Relaxed structures from a DFT study of these cases:
- a single Cu adatom on bare TiN(111), ending in Ti
- a 2-atom Cu cluster on bare TiN(111), ending in Ti
- a 3-atom Cu cluster on bare TiN(111), ending in Ti
- a 4-atom Cu cluster on bare TiN(111), ending in Ti
- a 5-atom Cu cluster on bare TiN(111), ending in Ti
- a 6-atom Cu cluster on bare TiN(111), ending in Ti

They can include metastable forms and reference structures, such as a clean host or a free molecule. Learned potentials proposed many of the starting structures, and made any amorphous part.

A slab (Cu5N36O12Ti48, net moment 1.8 μB), relaxed in PBEsol with the first 48 atoms held:
101
Lattice="10.3475 0 0 -5.1737 8.9612 0 0 0 26.7" pbc="T T F"
O 1.725 0 2
O 6.898 0 2
O -0.862 1.494 2
O 4.311 1.494 2
O 1.725 2.987 2
O 6.898 2.987 2
O -0.862 4.481 2
O 4.311 4.481 2
O -3.449 5.974 2
O 1.725 5.974 2
O -0.862 7.468 2
O 4.311 7.468 2
Ti 3.449 0 2.95
Ti 8.623 0 2.95
Ti 0.862 1.494 2.95
Ti 6.036 1.494 2.95
Ti -1.725 2.987 2.95
Ti 3.449 2.987 2.95
Ti 0.862 4.481 2.95
Ti 6.036 4.481 2.95
Ti -1.725 5.974 2.95
Ti 3.449 5.974 2.95
Ti -4.312 7.468 2.95
Ti 0.862 7.468 2.95
N 0 0 4.17
N 5.174 0 4.17
N 2.587 1.494 4.17
N 7.761 1.494 4.17
N 0 2.987 4.17
N 5.174 2.987 4.17
N -2.587 4.481 4.17
N 2.587 4.481 4.17
N 0 5.974 4.17
N 5.174 5.974 4.17
N -2.587 7.468 4.17
N 2.587 7.468 4.17
Ti 1.725 0 5.389
Ti 6.898 0 5.389
Ti -0.862 1.494 5.389
Ti 4.311 1.494 5.389
Ti 1.725 2.987 5.389
Ti 6.898 2.987 5.389
Ti -0.862 4.481 5.389
Ti 4.311 4.481 5.389
Ti -3.449 5.974 5.389
Ti 1.725 5.974 5.389
Ti -0.862 7.468 5.389
Ti 4.311 7.468 5.389
N 3.445 0.002 6.614
N 8.624 0.004 6.603
N 0.867 1.504 6.611
N 6.033 1.49 6.612
N -1.722 2.988 6.613
N 3.452 2.987 6.613
N 0.86 4.485 6.612
N 6.041 4.47 6.611
N -1.729 5.973 6.614
N 3.45 5.97 6.604
N -4.306 7.468 6.605
N 0.853 7.468 6.61
Ti 0.01 0.008 7.823
Ti 5.16 0 7.844
Ti 2.59 1.503 7.848
Ti 7.759 1.498 7.832
Ti 0.002 2.999 7.846
Ti 5.176 2.975 7.846
Ti 2.585 4.476 7.832
Ti 7.764 4.472 7.849
Ti -0.014 5.974 7.844
Ti 5.184 5.966 7.822
Ti -2.583 7.468 7.838
Ti 2.583 7.468 7.817
N 6.878 -0.001 9.042
N 1.704 5.975 9.042
N 4.331 7.468 9.013
N 1.732 0.013 9.058
N -0.854 1.507 9.051
N 4.305 1.49 9.082
N 1.727 2.993 9.075
N 6.9 2.981 9.075
N -0.868 4.484 9.082
N 4.32 4.467 9.051
N -3.442 5.961 9.059
N -0.867 7.468 9.08
Ti 3.451 5.986 10.11
Ti 6.031 7.468 10.131
Ti 3.45 8.95 10.111
Ti 3.439 0 10.155
Ti 0.853 1.481 10.173
Ti 6.054 1.486 10.158
Ti 3.44 3.008 10.168
Ti 8.614 2.966 10.168
Ti 0.88 4.489 10.157
Ti 6.027 4.494 10.173
Ti -1.734 5.974 10.155
Ti 0.886 7.468 10.164
Cu 7.882 1.134 12.075
Cu 2.708 4.84 12.074
Cu 4.965 6.163 12.079
Cu 2.796 7.47 12.109
Cu 4.971 8.776 12.078

A slab (Cu5N36O12Ti48, net moment 3.5 μB), relaxed in PBEsol with the first 48 atoms held:
101
Lattice="10.3475 0 0 -5.1737 8.9612 0 0 0 26.7" pbc="T T F"
O 1.725 0 2
O 6.898 0 2
O -0.862 1.494 2
O 4.311 1.494 2
O 1.725 2.987 2
O 6.898 2.987 2
O -0.862 4.481 2
O 4.311 4.481 2
O -3.449 5.974 2
O 1.725 5.974 2
O -0.862 7.468 2
O 4.311 7.468 2
Ti 3.449 0 2.95
Ti 8.623 0 2.95
Ti 0.862 1.494 2.95
Ti 6.036 1.494 2.95
Ti -1.725 2.987 2.95
Ti 3.449 2.987 2.95
Ti 0.862 4.481 2.95
Ti 6.036 4.481 2.95
Ti -1.725 5.974 2.95
Ti 3.449 5.974 2.95
Ti -4.312 7.468 2.95
Ti 0.862 7.468 2.95
N 0 0 4.17
N 5.174 0 4.17
N 2.587 1.494 4.17
N 7.761 1.494 4.17
N 0 2.987 4.17
N 5.174 2.987 4.17
N -2.587 4.481 4.17
N 2.587 4.481 4.17
N 0 5.974 4.17
N 5.174 5.974 4.17
N -2.587 7.468 4.17
N 2.587 7.468 4.17
Ti 1.725 0 5.389
Ti 6.898 0 5.389
Ti -0.862 1.494 5.389
Ti 4.311 1.494 5.389
Ti 1.725 2.987 5.389
Ti 6.898 2.987 5.389
Ti -0.862 4.481 5.389
Ti 4.311 4.481 5.389
Ti -3.449 5.974 5.389
Ti 1.725 5.974 5.389
Ti -0.862 7.468 5.389
Ti 4.311 7.468 5.389
N 8.623 0 6.603
N 0.866 1.498 6.605
N 6.027 1.494 6.609
N -1.723 2.992 6.605
N 3.447 2.991 6.614
N 0.869 4.492 6.612
N 6.036 4.477 6.613
N -1.72 5.975 6.614
N 3.454 5.974 6.612
N -4.307 7.46 6.609
N 0.86 7.472 6.612
N -1.728 8.959 6.613
Ti 5.161 0 7.845
Ti 2.591 1.495 7.837
Ti 7.753 1.497 7.822
Ti 0.01 3.004 7.827
Ti 5.165 2.985 7.845
Ti -2.588 4.485 7.837
Ti 5.18 5.963 7.845
Ti -2.585 7.459 7.845
Ti 2.584 7.463 7.831
Ti -5.167 8.956 7.822
Ti 2.59 4.487 7.851
Ti 0.003 5.98 7.851
N 6.884 0.001 9.037
N -0.854 1.508 9.017
N 6.881 2.99 9.049
N 4.319 7.456 9.037
N -3.438 8.948 9.049
N 4.302 1.496 9.077
N 1.733 3.003 9.062
N -0.853 4.496 9.062
N 4.314 4.476 9.081
N -3.443 5.967 9.077
N 1.728 5.979 9.074
N -0.867 7.468 9.081
Ti 8.627 0.007 10.114
Ti 0.857 1.486 10.119
Ti 8.619 2.978 10.119
Ti 3.443 0.002 10.156
Ti 6.064 1.495 10.155
Ti 3.445 2.99 10.156
Ti 0.854 4.467 10.179
Ti 6.041 4.476 10.156
Ti -1.72 5.972 10.156
Ti 3.443 6.01 10.165
Ti -4.325 7.493 10.155
Ti 0.897 7.48 10.165
Cu 10.188 0.126 12.101
Cu 7.949 1.418 12.101
Cu -0.171 2.692 12.084
Cu 2.772 7.788 12.149
Cu 8.748 0.216 13.962

A slab (Cu5N36O12Ti48, net moment 3.6 μB), relaxed in PBEsol with the first 48 atoms held:
101
Lattice="10.3475 0 0 -5.1737 8.9612 0 0 0 26.7" pbc="T T F"
O 1.725 0 2
O 6.898 0 2
O -0.862 1.494 2
O 4.311 1.494 2
O 1.725 2.987 2
O 6.898 2.987 2
O -0.862 4.481 2
O 4.311 4.481 2
O -3.449 5.974 2
O 1.725 5.974 2
O -0.862 7.468 2
O 4.311 7.468 2
Ti 3.449 0 2.95
Ti 8.623 0 2.95
Ti 0.862 1.494 2.95
Ti 6.036 1.494 2.95
Ti -1.725 2.987 2.95
Ti 3.449 2.987 2.95
Ti 0.862 4.481 2.95
Ti 6.036 4.481 2.95
Ti -1.725 5.974 2.95
Ti 3.449 5.974 2.95
Ti -4.312 7.468 2.95
Ti 0.862 7.468 2.95
N 0 0 4.17
N 5.174 0 4.17
N 2.587 1.494 4.17
N 7.761 1.494 4.17
N 0 2.987 4.17
N 5.174 2.987 4.17
N -2.587 4.481 4.17
N 2.587 4.481 4.17
N 0 5.974 4.17
N 5.174 5.974 4.17
N -2.587 7.468 4.17
N 2.587 7.468 4.17
Ti 1.725 0 5.389
Ti 6.898 0 5.389
Ti -0.862 1.494 5.389
Ti 4.311 1.494 5.389
Ti 1.725 2.987 5.389
Ti 6.898 2.987 5.389
Ti -0.862 4.481 5.389
Ti 4.311 4.481 5.389
Ti -3.449 5.974 5.389
Ti 1.725 5.974 5.389
Ti -0.862 7.468 5.389
Ti 4.311 7.468 5.389
N 8.628 0.01 6.613
N 0.866 1.491 6.612
N 6.038 1.492 6.614
N 3.452 2.978 6.611
N 8.619 2.989 6.612
N 0.861 4.478 6.603
N 6.031 4.477 6.614
N -1.735 5.972 6.609
N 3.452 5.977 6.605
N 0.863 7.471 6.604
N 6.033 7.469 6.614
N -1.726 8.956 6.613
Ti 5.172 0.002 7.837
Ti 2.592 1.482 7.845
Ti -0.003 2.982 7.833
Ti 5.174 2.977 7.847
Ti 2.593 4.475 7.826
Ti 7.747 4.479 7.844
Ti -0.008 5.976 7.823
Ti 5.175 5.974 7.838
Ti -2.595 7.463 7.845
Ti 2.596 7.483 7.826
Ti 0.001 0.005 7.851
Ti 7.764 1.498 7.851
N 1.731 2.972 9.038
N -0.879 4.478 9.037
N 1.731 5.985 9.016
N -0.882 7.467 9.048
N 6.905 0.011 9.06
N -0.861 1.496 9.072
N 4.316 1.485 9.076
N 6.891 2.984 9.08
N 4.32 4.464 9.05
N 6.888 5.973 9.074
N 4.318 7.48 9.062
N -3.448 8.954 9.079
Ti 0.862 4.482 10.116
Ti 3.439 5.96 10.122
Ti 0.852 7.451 10.116
Ti 0.852 1.522 10.163
Ti 6.037 1.482 10.159
Ti -1.695 2.992 10.163
Ti 3.43 3.01 10.158
Ti 6.029 4.48 10.158
Ti -1.698 5.968 10.153
Ti 6.029 7.463 10.158
Ti 3.437 8.941 10.179
Ti -1.721 8.954 10.158
Cu 0.182 3.299 12.147
Cu 2.411 4.618 12.108
Cu 0.189 5.889 12.106
Cu 2.399 7.187 12.077
Cu 0.965 4.673 13.972

A slab (Cu5N36O12Ti48, net moment 4.7 μB), relaxed in r2SCAN+rVV10 with the first 48 atoms held:
101
Lattice="10.3475 0 0 -5.1737 8.9612 0 0 0 26.7" pbc="T T F"
O 1.725 0 2
O 6.898 0 2
O -0.862 1.494 2
O 4.311 1.494 2
O 1.725 2.987 2
O 6.898 2.987 2
O -0.862 4.481 2
O 4.311 4.481 2
O -3.449 5.974 2
O 1.725 5.974 2
O -0.862 7.468 2
O 4.311 7.468 2
Ti 3.449 0 2.95
Ti 8.623 0 2.95
Ti 0.862 1.494 2.95
Ti 6.036 1.494 2.95
Ti -1.725 2.987 2.95
Ti 3.449 2.987 2.95
Ti 0.862 4.481 2.95
Ti 6.036 4.481 2.95
Ti -1.725 5.974 2.95
Ti 3.449 5.974 2.95
Ti -4.312 7.468 2.95
Ti 0.862 7.468 2.95
N 0 0 4.17
N 5.174 0 4.17
N 2.587 1.494 4.17
N 7.761 1.494 4.17
N 0 2.987 4.17
N 5.174 2.987 4.17
N -2.587 4.481 4.17
N 2.587 4.481 4.17
N 0 5.974 4.17
N 5.174 5.974 4.17
N -2.587 7.468 4.17
N 2.587 7.468 4.17
Ti 1.725 0 5.389
Ti 6.898 0 5.389
Ti -0.862 1.494 5.389
Ti 4.311 1.494 5.389
Ti 1.725 2.987 5.389
Ti 6.898 2.987 5.389
Ti -0.862 4.481 5.389
Ti 4.311 4.481 5.389
Ti -3.449 5.974 5.389
Ti 1.725 5.974 5.389
Ti -0.862 7.468 5.389
Ti 4.311 7.468 5.389
N 3.447 0.002 6.63
N 8.623 0.003 6.619
N 0.867 1.501 6.626
N 6.034 1.49 6.627
N -1.723 2.988 6.627
N 3.451 2.987 6.628
N 0.86 4.484 6.627
N 6.041 4.473 6.626
N -1.727 5.973 6.63
N 3.45 5.971 6.619
N -4.307 7.468 6.62
N 0.855 7.468 6.626
Ti 0.007 0.007 7.849
Ti 5.181 5.968 7.849
Ti 2.583 7.468 7.847
Ti 5.165 0.002 7.87
Ti 2.588 1.499 7.875
Ti 7.758 1.497 7.857
Ti 0.004 2.993 7.869
Ti 5.178 2.981 7.869
Ti 2.584 4.477 7.857
Ti 7.762 4.475 7.875
Ti -0.009 5.973 7.87
Ti -2.582 7.468 7.864
N 4.329 7.468 9.046
N 1.728 0.015 9.079
N 6.878 0 9.069
N -0.853 1.503 9.074
N 4.307 1.491 9.097
N 1.729 2.992 9.096
N 6.902 2.983 9.096
N -0.867 4.483 9.098
N 4.321 4.471 9.074
N 1.704 5.974 9.069
N 6.902 5.959 9.079
N -0.863 7.468 9.093
Ti 0.853 1.487 10.233
Ti 6.05 1.492 10.218
Ti 3.447 3.006 10.222
Ti 8.62 2.968 10.222
Ti 0.876 4.482 10.218
Ti 6.027 4.488 10.233
Ti -1.732 5.977 10.229
Ti 3.448 5.983 10.168
Ti -4.31 7.468 10.179
Ti 0.881 7.468 10.225
Ti -1.733 8.959 10.228
Ti 3.448 8.952 10.168
Cu 7.884 1.133 12.14
Cu 2.71 4.842 12.14
Cu 4.963 6.17 12.138
Cu 4.965 8.767 12.137
Cu 2.792 7.469 12.173

A slab (Cu5N36O12Ti48, net moment 3.7 μB), relaxed in RPBE with the first 48 atoms held:
101
Lattice="10.3475 0 0 -5.1737 8.9612 0 0 0 26.7" pbc="T T F"
O 1.725 0 2
O 6.898 0 2
O -0.862 1.494 2
O 4.311 1.494 2
O 1.725 2.987 2
O 6.898 2.987 2
O -0.862 4.481 2
O 4.311 4.481 2
O -3.449 5.974 2
O 1.725 5.974 2
O -0.862 7.468 2
O 4.311 7.468 2
Ti 3.449 0 2.95
Ti 8.623 0 2.95
Ti 0.862 1.494 2.95
Ti 6.036 1.494 2.95
Ti -1.725 2.987 2.95
Ti 3.449 2.987 2.95
Ti 0.862 4.481 2.95
Ti 6.036 4.481 2.95
Ti -1.725 5.974 2.95
Ti 3.449 5.974 2.95
Ti -4.312 7.468 2.95
Ti 0.862 7.468 2.95
N 0 0 4.17
N 5.174 0 4.17
N 2.587 1.494 4.17
N 7.761 1.494 4.17
N 0 2.987 4.17
N 5.174 2.987 4.17
N -2.587 4.481 4.17
N 2.587 4.481 4.17
N 0 5.974 4.17
N 5.174 5.974 4.17
N -2.587 7.468 4.17
N 2.587 7.468 4.17
Ti 1.725 0 5.389
Ti 6.898 0 5.389
Ti -0.862 1.494 5.389
Ti 4.311 1.494 5.389
Ti 1.725 2.987 5.389
Ti 6.898 2.987 5.389
Ti -0.862 4.481 5.389
Ti 4.311 4.481 5.389
Ti -3.449 5.974 5.389
Ti 1.725 5.974 5.389
Ti -0.862 7.468 5.389
Ti 4.311 7.468 5.389
N 3.447 0.001 6.662
N 8.623 0.002 6.655
N 0.865 1.499 6.66
N 6.035 1.491 6.66
N -1.723 2.987 6.66
N 3.451 2.988 6.66
N 0.861 4.483 6.66
N 6.039 4.476 6.66
N -1.727 5.974 6.662
N 3.45 5.972 6.655
N -4.308 7.468 6.656
N 0.857 7.468 6.659
Ti 0.004 0.005 7.911
Ti 5.167 0.002 7.922
Ti 2.588 1.498 7.925
Ti 7.76 1.495 7.913
Ti 0.003 2.992 7.922
Ti 5.177 2.982 7.922
Ti 2.586 4.479 7.913
Ti 7.762 4.476 7.924
Ti -0.007 5.973 7.922
Ti 5.177 5.97 7.911
Ti -2.585 7.468 7.918
Ti 2.586 7.468 7.908
N 4.325 7.468 9.139
N 1.73 0.012 9.161
N 6.882 0 9.152
N -0.854 1.503 9.159
N 4.307 1.489 9.172
N 1.728 2.992 9.171
N 6.902 2.983 9.171
N -0.867 4.485 9.172
N 4.319 4.472 9.159
N 1.708 5.974 9.152
N 6.904 5.963 9.16
N -0.866 7.468 9.171
Ti 0.86 1.488 10.322
Ti 6.046 1.492 10.305
Ti 3.445 2.999 10.31
Ti 8.619 2.976 10.309
Ti 0.873 4.482 10.305
Ti 6.034 4.486 10.322
Ti -1.731 5.975 10.311
Ti 3.445 5.979 10.285
Ti -4.309 7.468 10.287
Ti 0.875 7.468 10.314
Ti -1.731 8.96 10.311
Ti 3.445 8.956 10.285
Cu 7.86 1.211 12.314
Cu 2.686 4.765 12.314
Cu 5.008 6.121 12.321
Cu 5.01 8.816 12.32
Cu 2.756 7.469 12.359

A slab (Cu5N36O12Ti48, net moment 5.9 μB), relaxed in r2SCAN+rVV10 with the first 48 atoms held:
101
Lattice="10.3475 0 0 -5.1737 8.9612 0 0 0 26.7" pbc="T T F"
O 1.725 0 2
O 6.898 0 2
O -0.862 1.494 2
O 4.311 1.494 2
O 1.725 2.987 2
O 6.898 2.987 2
O -0.862 4.481 2
O 4.311 4.481 2
O -3.449 5.974 2
O 1.725 5.974 2
O -0.862 7.468 2
O 4.311 7.468 2
Ti 3.449 0 2.95
Ti 8.623 0 2.95
Ti 0.862 1.494 2.95
Ti 6.036 1.494 2.95
Ti -1.725 2.987 2.95
Ti 3.449 2.987 2.95
Ti 0.862 4.481 2.95
Ti 6.036 4.481 2.95
Ti -1.725 5.974 2.95
Ti 3.449 5.974 2.95
Ti -4.312 7.468 2.95
Ti 0.862 7.468 2.95
N 0 0 4.17
N 5.174 0 4.17
N 2.587 1.494 4.17
N 7.761 1.494 4.17
N 0 2.987 4.17
N 5.174 2.987 4.17
N -2.587 4.481 4.17
N 2.587 4.481 4.17
N 0 5.974 4.17
N 5.174 5.974 4.17
N -2.587 7.468 4.17
N 2.587 7.468 4.17
Ti 1.725 0 5.389
Ti 6.898 0 5.389
Ti -0.862 1.494 5.389
Ti 4.311 1.494 5.389
Ti 1.725 2.987 5.389
Ti 6.898 2.987 5.389
Ti -0.862 4.481 5.389
Ti 4.311 4.481 5.389
Ti -3.449 5.974 5.389
Ti 1.725 5.974 5.389
Ti -0.862 7.468 5.389
Ti 4.311 7.468 5.389
N 8.627 0.008 6.629
N 0.865 1.492 6.628
N 6.039 1.493 6.63
N 3.453 2.98 6.626
N 8.62 2.989 6.628
N 0.861 4.479 6.619
N 6.034 4.478 6.63
N -1.732 5.974 6.626
N 3.451 5.977 6.621
N -4.313 7.47 6.63
N 0.863 7.47 6.62
N -1.726 8.958 6.63
Ti 2.591 4.476 7.849
Ti -0.006 5.976 7.849
Ti -0.003 0.004 7.877
Ti 5.17 0.003 7.863
Ti 2.591 1.486 7.869
Ti 7.764 1.493 7.877
Ti -0.004 2.981 7.859
Ti 5.178 2.983 7.872
Ti 7.752 4.48 7.868
Ti 5.179 5.973 7.863
Ti -2.593 7.469 7.872
Ti 2.594 7.481 7.853
N 1.732 5.987 9.049
N 6.907 0.01 9.081
N -0.861 1.496 9.097
N 4.316 1.489 9.091
N 1.73 2.974 9.064
N 6.892 2.986 9.101
N -0.877 4.479 9.064
N 4.319 4.465 9.071
N 6.892 5.976 9.091
N -0.879 7.467 9.07
N 4.316 7.481 9.082
N -3.447 8.956 9.101
Ti 0.854 1.519 10.222
Ti 6.037 1.48 10.224
Ti -1.699 2.992 10.221
Ti 3.436 3.007 10.21
Ti 0.862 4.482 10.169
Ti 6.027 4.488 10.226
Ti -1.701 5.973 10.21
Ti 3.452 5.961 10.172
Ti 0.849 7.464 10.172
Ti 6.024 7.462 10.224
Ti 3.44 8.945 10.24
Ti -1.713 8.957 10.226
Cu 2.415 7.167 12.137
Cu 0.191 3.33 12.218
Cu 2.431 4.614 12.157
Cu 0.193 5.911 12.156
Cu 1 4.726 14.026

A slab (Cu5N36O12Ti48, net moment 4.9 μB), relaxed in RPBE with the first 48 atoms held:
101
Lattice="10.3475 0 0 -5.1737 8.9612 0 0 0 26.7" pbc="T T F"
O 1.725 0 2
O 6.898 0 2
O -0.862 1.494 2
O 4.311 1.494 2
O 1.725 2.987 2
O 6.898 2.987 2
O -0.862 4.481 2
O 4.311 4.481 2
O -3.449 5.974 2
O 1.725 5.974 2
O -0.862 7.468 2
O 4.311 7.468 2
Ti 3.449 0 2.95
Ti 8.623 0 2.95
Ti 0.862 1.494 2.95
Ti 6.036 1.494 2.95
Ti -1.725 2.987 2.95
Ti 3.449 2.987 2.95
Ti 0.862 4.481 2.95
Ti 6.036 4.481 2.95
Ti -1.725 5.974 2.95
Ti 3.449 5.974 2.95
Ti -4.312 7.468 2.95
Ti 0.862 7.468 2.95
N 0 0 4.17
N 5.174 0 4.17
N 2.587 1.494 4.17
N 7.761 1.494 4.17
N 0 2.987 4.17
N 5.174 2.987 4.17
N -2.587 4.481 4.17
N 2.587 4.481 4.17
N 0 5.974 4.17
N 5.174 5.974 4.17
N -2.587 7.468 4.17
N 2.587 7.468 4.17
Ti 1.725 0 5.389
Ti 6.898 0 5.389
Ti -0.862 1.494 5.389
Ti 4.311 1.494 5.389
Ti 1.725 2.987 5.389
Ti 6.898 2.987 5.389
Ti -0.862 4.481 5.389
Ti 4.311 4.481 5.389
Ti -3.449 5.974 5.389
Ti 1.725 5.974 5.389
Ti -0.862 7.468 5.389
Ti 4.311 7.468 5.389
N 8.627 0.007 6.661
N 0.866 1.493 6.661
N 6.038 1.493 6.663
N -1.727 2.99 6.661
N 3.452 2.981 6.66
N 0.862 4.48 6.654
N 6.033 4.479 6.662
N -1.731 5.973 6.66
N 3.45 5.976 6.656
N -4.313 7.469 6.663
N 0.863 7.47 6.655
N -1.725 8.958 6.662
Ti -0.001 0.004 7.926
Ti 5.172 0.002 7.917
Ti 2.591 1.486 7.923
Ti 7.763 1.495 7.927
Ti -0.001 2.985 7.914
Ti 5.175 2.983 7.925
Ti 2.59 4.478 7.908
Ti 7.751 4.481 7.922
Ti -0.005 5.975 7.908
Ti 5.175 5.973 7.918
Ti -2.592 7.467 7.924
Ti 2.593 7.479 7.91
N 1.73 2.976 9.148
N -0.875 4.48 9.148
N 1.73 5.984 9.138
N 6.906 0.01 9.163
N -0.859 1.499 9.169
N 4.317 1.486 9.171
N 6.89 2.987 9.177
N 4.318 4.468 9.153
N 6.889 5.976 9.171
N -0.877 7.467 9.153
N 4.316 7.48 9.163
N -3.446 8.954 9.176
Ti 0.854 1.513 10.309
Ti 6.038 1.485 10.311
Ti -1.704 2.99 10.308
Ti 3.44 3.002 10.302
Ti 0.863 4.48 10.282
Ti 6.028 4.484 10.314
Ti -1.707 5.973 10.302
Ti 3.449 5.963 10.276
Ti 0.852 7.461 10.275
Ti 6.028 7.466 10.311
Ti -1.718 8.956 10.314
Ti 3.445 8.955 10.321
Cu 2.468 7.266 12.302
Cu 0.151 3.254 12.384
Cu 2.445 4.595 12.352
Cu 0.166 5.913 12.352
Cu 0.953 4.646 14.295

A slab (Cu6N36O12Ti48), relaxed in PBEsol with the first 48 atoms held:
102
Lattice="10.3475 0 0 -5.1737 8.9612 0 0 0 26.7" pbc="T T F"
O 1.725 0 2
O 6.898 0 2
O -0.862 1.494 2
O 4.311 1.494 2
O 1.725 2.987 2
O 6.898 2.987 2
O -0.862 4.481 2
O 4.311 4.481 2
O -3.449 5.974 2
O 1.725 5.974 2
O -0.862 7.468 2
O 4.311 7.468 2
Ti 3.449 0 2.95
Ti 8.623 0 2.95
Ti 0.862 1.494 2.95
Ti 6.036 1.494 2.95
Ti -1.725 2.987 2.95
Ti 3.449 2.987 2.95
Ti 0.862 4.481 2.95
Ti 6.036 4.481 2.95
Ti -1.725 5.974 2.95
Ti 3.449 5.974 2.95
Ti -4.312 7.468 2.95
Ti 0.862 7.468 2.95
N 0 0 4.17
N 5.174 0 4.17
N 2.587 1.494 4.17
N 7.761 1.494 4.17
N 0 2.987 4.17
N 5.174 2.987 4.17
N -2.587 4.481 4.17
N 2.587 4.481 4.17
N 0 5.974 4.17
N 5.174 5.974 4.17
N -2.587 7.468 4.17
N 2.587 7.468 4.17
Ti 1.725 0 5.389
Ti 6.898 0 5.389
Ti -0.862 1.494 5.389
Ti 4.311 1.494 5.389
Ti 1.725 2.987 5.389
Ti 6.898 2.987 5.389
Ti -0.862 4.481 5.389
Ti 4.311 4.481 5.389
Ti -3.449 5.974 5.389
Ti 1.725 5.974 5.389
Ti -0.862 7.468 5.389
Ti 4.311 7.468 5.389
N 3.451 0.003 6.602
N 8.62 0.002 6.613
N 0.856 1.496 6.606
N 6.041 1.501 6.607
N -1.723 2.988 6.613
N 3.454 2.995 6.607
N 0.865 4.479 6.613
N 6.038 4.485 6.613
N -1.72 5.97 6.605
N 3.449 5.976 6.613
N 0.868 7.463 6.607
N 6.029 7.47 6.605
Ti 5.182 0 7.814
Ti 10.335 0.001 7.835
Ti 2.583 1.501 7.814
Ti 7.767 1.493 7.844
Ti -0.001 2.992 7.843
Ti 5.181 2.999 7.836
Ti 2.584 4.486 7.844
Ti 7.758 4.479 7.842
Ti 0.007 5.964 7.835
Ti 5.174 5.971 7.842
Ti -2.59 7.463 7.813
Ti 2.592 7.47 7.843
N 1.719 0.003 9.028
N 6.916 0.003 9.049
N 4.317 1.503 9.028
N 1.719 3.004 9.049
N 6.891 5.962 9.048
N -0.857 7.464 9.028
N 9.477 1.502 9.074
N 6.91 2.996 9.07
N -0.86 4.472 9.073
N 4.314 4.495 9.07
N 1.736 5.971 9.074
N 4.303 7.465 9.073
Ti 3.452 0.005 10.124
Ti 0.882 1.504 10.127
Ti 6.034 1.482 10.127
Ti 3.44 2.981 10.127
Ti -1.734 5.993 10.127
Ti -4.29 7.469 10.127
Ti 0.862 7.49 10.127
Ti 8.65 0.006 10.187
Ti -1.721 2.993 10.175
Ti 0.854 4.507 10.187
Ti 6.027 4.465 10.184
Ti 3.452 5.98 10.175
Cu 0.45 0.006 12.064
Cu 4.971 0.008 12.105
Cu 2.695 1.323 12.104
Cu 4.956 2.608 12.065
Cu -0.219 6.365 12.064
Cu -2.477 7.656 12.105

A slab (Cu6N36O12Ti48, net moment 0.1 μB), relaxed in PBEsol with the first 48 atoms held:
102
Lattice="10.3475 0 0 -5.1737 8.9612 0 0 0 26.7" pbc="T T F"
O 1.725 0 2
O 6.898 0 2
O -0.862 1.494 2
O 4.311 1.494 2
O 1.725 2.987 2
O 6.898 2.987 2
O -0.862 4.481 2
O 4.311 4.481 2
O -3.449 5.974 2
O 1.725 5.974 2
O -0.862 7.468 2
O 4.311 7.468 2
Ti 3.449 0 2.95
Ti 8.623 0 2.95
Ti 0.862 1.494 2.95
Ti 6.036 1.494 2.95
Ti -1.725 2.987 2.95
Ti 3.449 2.987 2.95
Ti 0.862 4.481 2.95
Ti 6.036 4.481 2.95
Ti -1.725 5.974 2.95
Ti 3.449 5.974 2.95
Ti -4.312 7.468 2.95
Ti 0.862 7.468 2.95
N 0 0 4.17
N 5.174 0 4.17
N 2.587 1.494 4.17
N 7.761 1.494 4.17
N 0 2.987 4.17
N 5.174 2.987 4.17
N -2.587 4.481 4.17
N 2.587 4.481 4.17
N 0 5.974 4.17
N 5.174 5.974 4.17
N -2.587 7.468 4.17
N 2.587 7.468 4.17
Ti 1.725 0 5.389
Ti 6.898 0 5.389
Ti -0.862 1.494 5.389
Ti 4.311 1.494 5.389
Ti 1.725 2.987 5.389
Ti 6.898 2.987 5.389
Ti -0.862 4.481 5.389
Ti 4.311 4.481 5.389
Ti -3.449 5.974 5.389
Ti 1.725 5.974 5.389
Ti -0.862 7.468 5.389
Ti 4.311 7.468 5.389
N 3.452 0 6.608
N 0.856 1.498 6.611
N 6.042 1.488 6.604
N -1.724 2.989 6.612
N 3.447 2.99 6.601
N 0.855 4.481 6.612
N 6.042 4.49 6.604
N -1.722 5.981 6.613
N 3.452 5.979 6.608
N -4.308 7.479 6.613
N 0.865 7.461 6.614
N 3.451 8.959 6.613
Ti 2.579 1.489 7.823
Ti 7.771 1.49 7.835
Ti -0.011 2.99 7.849
Ti 5.181 2.988 7.808
Ti -2.576 4.487 7.836
Ti 2.58 4.487 7.824
Ti 5.18 5.992 7.833
Ti -2.59 7.472 7.845
Ti 2.584 7.466 7.846
Ti 0.007 8.946 7.833
Ti -0.002 0.005 7.854
Ti -0.001 5.972 7.854
N 4.318 1.487 9.019
N 1.713 2.991 9.041
N 6.921 2.99 9.031
N 4.319 4.496 9.02
N 1.71 0.005 9.068
N 9.48 1.494 9.085
N -0.869 4.487 9.086
N -3.438 5.991 9.067
N 1.712 5.976 9.068
N -0.858 7.46 9.076
N 4.316 7.483 9.074
N 1.737 8.952 9.068
Ti 3.445 0.029 10.138
Ti 6.035 1.517 10.112
Ti 3.455 2.993 10.107
Ti 6.034 4.469 10.112
Ti 3.448 5.962 10.14
Ti 8.621 0.002 10.165
Ti 0.897 1.505 10.165
Ti -1.727 2.993 10.155
Ti 0.895 4.483 10.164
Ti -1.725 5.985 10.166
Ti 0.852 7.494 10.189
Ti 6.027 7.453 10.186
Cu 5.021 0.389 12.088
Cu 2.83 1.689 12.134
Cu 5.094 2.996 12.097
Cu 2.829 4.3 12.132
Cu 5.023 5.597 12.091
Cu 3.668 2.996 13.954
